Relaxed structures from a DFT study of the gas-phase insertion HfF4 + SiH2 → Hf(SiH2F)F3

They can include metastable forms and fragments. Learned potentials proposed many of the starting structures.

A free molecule (4 F, 2 H, 1 Hf and 1 Si atoms, singlet), relaxed in ωB97X-D3(BJ):
8
pbc="F F F"
Hf -0.441 -1.307 -0.157
F -1.309 -1.746 1.472
F -1.612 -1.27 -1.651
F 1.117 -2.347 -0.466
F -0.806 2.214 0.409
Si 0.473 1.251 0.146
H 1.398 1.424 1.303
H 1.18 1.78 -1.055

An intermediate (4 F, 2 H, 1 Hf and 1 Si atoms, singlet), relaxed in ωB97X-D3(BJ):
8
pbc="F F F"
Hf 0.449 0.57 0.112
F 0.082 1.599 1.669
F 0.125 1.761 -1.338
F -0.025 -1.313 1.076
F 2.307 0.179 0.005
Si -1.217 -1.624 -0.239
H -1.622 -0.1 -0.067
H -0.098 -1.073 -1.218
